Relaxed structures: P42/mnm TiO2(110) on Fm-3m ZrO2(110)

3 cells of TiO2(110) on 3 of ZrO2(110), with [1-10] along [1-1-2]; the film is strained by −0.8% and −4.1% in the plane and +0.4% along its normal. The learned potential PET-MAD placed the film on the substrate, for up to three pairs of terminations. DFT then relaxed up to 6 Å on each side of the interface, with the rest of the substrate held and the rest of the film rigid, and the same atoms of each slab alone.

The interface (138 O, 36 Ti and 33 Zr atoms), relaxed in r2SCAN+rVV10:
207
Lattice="3.5926 5.0807 0 -7.1852 5.0807 0 0 0 53.76" pbc="T T F"
O -5.389 3.863 7.309
O -1.797 3.863 7.309
O 1.796 3.863 7.309
O -5.389 6.308 7.309
O -1.796 6.308 7.309
O 1.797 6.308 7.309
Zr -3.592 5.079 7.572
Zr 0.001 5.079 7.572
Zr -3.592 10.16 7.572
Zr -1.795 2.539 8.963
Zr -5.387 7.62 8.963
Zr -1.795 7.62 8.963
O 0.001 1.272 9.146
O -3.591 3.796 9.145
O 0.002 3.796 9.145
O -3.592 6.353 9.146
O 0.001 6.353 9.146
O -3.591 8.877 9.145
O -1.796 1.271 10.939
O -5.389 3.819 10.939
O -1.796 3.819 10.939
O 1.797 3.819 10.939
O -5.388 6.352 10.939
O -1.796 6.352 10.939
Zr 0 0 11.013
Zr -3.593 5.081 11.013
Zr 0 5.081 11.013
O 0 1.27 12.728
Zr -1.796 2.54 12.728
Zr 1.796 2.54 12.728
O -3.593 3.81 12.728
O 0 3.81 12.728
O -3.593 6.351 12.728
O 0 6.351 12.728
Zr -1.796 7.621 12.728
O -3.593 8.891 12.728
Zr 0 0 14.524
O -1.796 1.27 14.524
O -5.389 3.811 14.524
O -1.796 3.811 14.524
O 1.796 3.81 14.524
Zr -3.593 5.081 14.524
Zr 0 5.081 14.524
O -5.389 6.351 14.524
O -1.796 6.351 14.524
O 0 1.27 16.32
Zr -1.796 2.54 16.32
Zr 1.796 2.54 16.32
O -3.593 3.81 16.32
O 0 3.81 16.32
O -3.593 6.351 16.32
O 0 6.351 16.32
Zr -1.796 7.621 16.32
O -3.593 8.891 16.32
Zr 0 0 18.117
O -1.796 1.27 18.117
O -5.389 3.811 18.117
O -1.796 3.811 18.117
O 1.796 3.81 18.117
Zr -3.593 5.081 18.117
Zr 0 5.081 18.117
O -5.389 6.351 18.117
O -1.796 6.351 18.117
O 0 1.27 19.913
Zr -1.796 2.54 19.913
Zr 1.796 2.54 19.913
O -3.593 3.81 19.913
O 0 3.81 19.913
O -3.593 6.351 19.913
O 0 6.351 19.913
Zr -1.796 7.621 19.913
O -3.593 8.891 19.913
O 1.774 4.05 21.53
O -1.852 6.471 21.631
O -5.41 3.953 21.716
Zr -3.567 5.11 21.703
Zr 0.009 5.093 21.688
Zr 3.51 5.088 21.686
O -1.832 1.448 21.802
O -1.768 3.966 21.753
O -5.234 6.535 21.797
Zr -1.874 7.647 23.365
O -3.709 8.751 23.401
O 0.103 1.089 23.52
O -3.639 3.591 23.465
O 0.167 3.567 23.471
Zr -1.712 2.591 23.617
O -0.274 6.154 23.59
O -3.378 6.142 23.729
Zr -5.282 7.389 23.768
O -1.798 4.115 25.121
Zr 0.224 4.914 25.13
O 1.846 6.273 25.131
O -1.944 8.559 25.245
Zr -3.618 10.1 25.238
Zr -3.826 4.643 25.309
O -5.315 6.059 25.301
O 1.905 3.721 25.476
O -0.369 5.6 26.886
O 0.203 0.765 27.305
O -4.278 4.443 27.411
O -2.094 2.652 27.552
Ti -0.788 1.773 28.49
O 0.275 3.389 28.533
O -4.57 6.816 28.538
Ti -5.526 5.143 28.634
Ti -0.263 5.302 28.586
O -3.175 8.739 28.646
Ti -3.128 3.466 28.784
O -2.183 5.135 28.782
O 1.656 5.347 28.824
O -0.846 7.161 28.882
Ti 2.096 3.525 29.014
Ti -2.689 6.92 29.074
O 0.394 1.041 29.977
O -4.51 4.465 30.046
O -2.017 2.711 30.107
O 2.087 3.48 30.798
O -0.299 5.214 30.811
O -2.746 6.918 30.842
Ti 0.32 1.007 31.853
Ti -2.08 2.683 32.01
O 2.014 5.906 32.018
O -0.419 7.624 32.027
O -2.813 9.311 32.008
O -0.174 2.833 32.081
Ti -4.498 4.388 32.06
Ti 0.858 4.416 32.06
O -2.598 4.541 32.067
Ti -1.44 6.033 32.065
O -4.978 6.23 32.077
Ti -3.89 7.773 32.262
O 2.1 3.54 33.361
O -0.295 5.234 33.361
O -2.69 6.928 33.361
O 0.301 0.996 34.046
O -2.094 2.69 34.046
O -4.489 4.383 34.046
Ti -0.894 1.845 35.332
O 0.199 3.388 35.333
Ti -3.289 3.539 35.332
Ti 2.1 3.539 35.332
O -2.196 5.082 35.333
Ti -5.684 5.233 35.332
Ti -0.295 5.232 35.332
O 1.604 5.383 35.333
O -4.592 6.776 35.333
Ti -2.691 6.926 35.332
O -0.791 7.077 35.333
O -3.186 8.771 35.333
O 0.304 1 36.619
O -2.091 2.694 36.619
O -4.486 4.387 36.619
O 2.098 3.537 37.304
O -0.298 5.23 37.304
O -2.693 6.924 37.304
Ti 0.303 0.998 38.59
Ti -2.092 2.692 38.59
O -0.192 2.843 38.591
Ti -4.487 4.386 38.59
Ti 0.903 4.386 38.59
O -2.587 4.537 38.591
O 1.995 5.929 38.591
Ti -1.492 6.079 38.59
O -4.982 6.23 38.591
O -0.4 7.622 38.591
Ti -3.888 7.773 38.59
O -2.795 9.316 38.591
O 2.1 3.54 39.877
O -0.295 5.234 39.877
O -2.69 6.928 39.877
O 0.301 0.996 40.562
O -2.094 2.69 40.562
O -4.489 4.383 40.562
Ti -0.891 1.848 41.732
Ti -3.286 3.541 41.732
Ti -5.681 5.235 41.732
O 0.184 3.372 41.885
O -2.211 5.066 41.885
O 1.619 5.402 41.907
O -4.606 6.759 41.885
O -0.776 7.095 41.907
O -3.171 8.789 41.907
Ti 2.102 3.538 42.036
Ti -0.293 5.231 42.036
Ti -2.688 6.925 42.036
O 0.308 1.008 43.111
O -2.087 2.702 43.111
O -4.482 4.395 43.111
O 2.086 3.52 43.878
O -0.309 5.214 43.878
O -2.704 6.907 43.878
Ti 0.303 0.994 44.891
Ti -2.092 2.687 44.891
Ti -4.487 4.381 44.891
O 2.017 5.955 45.238
O -0.378 7.649 45.238
O -2.773 9.342 45.238
O -0.219 2.795 45.285
O -2.614 4.489 45.285
O -5.009 6.183 45.285
Ti 0.91 4.37 45.395
Ti -1.485 6.063 45.395
Ti -3.88 7.757 45.395
O 2.11 3.539 46.465
O -0.285 5.232 46.465
O -2.68 6.926 46.465

The strained slab of P42/mnm TiO2(110) alone (72 O and 36 Ti atoms), relaxed in r2SCAN+rVV10:
108
Lattice="3.5926 5.0807 0 -7.1852 5.0807 0 0 0 33.6" pbc="T T F"
O 0.31 0.995 7.302
O -2.086 2.688 7.302
O -4.481 4.381 7.303
Ti -0.879 1.847 8.373
Ti -3.274 3.541 8.373
Ti -5.669 5.235 8.373
O 0.236 3.435 8.468
O -2.16 5.129 8.468
O 1.588 5.351 8.502
O -4.555 6.823 8.469
O -0.806 7.044 8.502
O -3.201 8.738 8.502
Ti 2.107 3.543 8.853
Ti -0.289 5.235 8.853
Ti -2.683 6.93 8.853
O 0.316 1.015 9.896
O -2.079 2.708 9.896
O -4.475 4.401 9.896
O 2.097 3.534 10.639
O -0.298 5.228 10.639
O -2.693 6.922 10.639
Ti 0.307 1.002 11.74
Ti -2.088 2.696 11.74
Ti -4.484 4.389 11.74
O -0.176 2.861 11.889
O -2.571 4.555 11.889
O 1.983 5.915 11.872
O -4.966 6.248 11.889
O -0.412 7.608 11.871
O -2.807 9.302 11.872
Ti 0.904 4.389 12.022
Ti -1.491 6.082 12.022
Ti -3.886 7.776 12.021
O 2.102 3.544 13.201
O -0.293 5.238 13.201
O -2.688 6.931 13.201
O 0.303 1 13.886
O -2.092 2.693 13.886
O -4.487 4.387 13.886
Ti -0.891 1.849 15.172
O 0.201 3.392 15.173
Ti -3.287 3.543 15.172
Ti 2.102 3.542 15.172
O -2.194 5.085 15.173
Ti -5.682 5.236 15.172
Ti -0.293 5.236 15.172
O 1.606 5.387 15.173
O -4.589 6.779 15.173
Ti -2.688 6.929 15.172
O -0.789 7.081 15.173
O -3.184 8.774 15.173
O 0.306 1.004 16.459
O -2.089 2.697 16.459
O -4.484 4.391 16.459
O 2.1 3.54 17.144
O -0.295 5.234 17.144
O -2.69 6.927 17.144
Ti 0.306 1.002 18.43
Ti -2.09 2.696 18.43
O -0.19 2.847 18.431
Ti -4.485 4.389 18.43
Ti 0.905 4.389 18.43
O -2.585 4.54 18.431
O 1.997 5.932 18.431
Ti -1.49 6.083 18.43
O -4.98 6.234 18.431
O -0.398 7.626 18.431
Ti -3.885 7.777 18.43
O -2.793 9.319 18.431
O 2.102 3.544 19.717
O -0.293 5.238 19.717
O -2.688 6.931 19.717
O 0.303 1 20.402
O -2.092 2.693 20.402
O -4.487 4.387 20.402
Ti -0.889 1.851 21.572
Ti -3.284 3.545 21.572
Ti -5.679 5.238 21.572
O 0.186 3.376 21.725
O -2.209 5.069 21.725
O 1.621 5.405 21.747
O -4.604 6.763 21.725
O -0.774 7.099 21.747
O -3.169 8.792 21.747
Ti 2.104 3.541 21.876
Ti -0.291 5.235 21.876
Ti -2.686 6.928 21.876
O 0.31 1.012 22.951
O -2.085 2.705 22.951
O -4.48 4.399 22.951
O 2.088 3.524 23.718
O -0.307 5.217 23.718
O -2.702 6.911 23.718
Ti 0.306 0.997 24.731
Ti -2.089 2.691 24.731
Ti -4.485 4.384 24.731
O -0.217 2.799 25.125
O -2.612 4.493 25.125
O 2.019 5.959 25.078
O -5.007 6.186 25.125
O -0.376 7.652 25.078
O -2.771 9.346 25.078
Ti 0.913 4.373 25.235
Ti -1.483 6.067 25.235
Ti -3.878 7.76 25.235
O 2.113 3.542 26.304
O -0.283 5.236 26.304
O -2.678 6.93 26.304
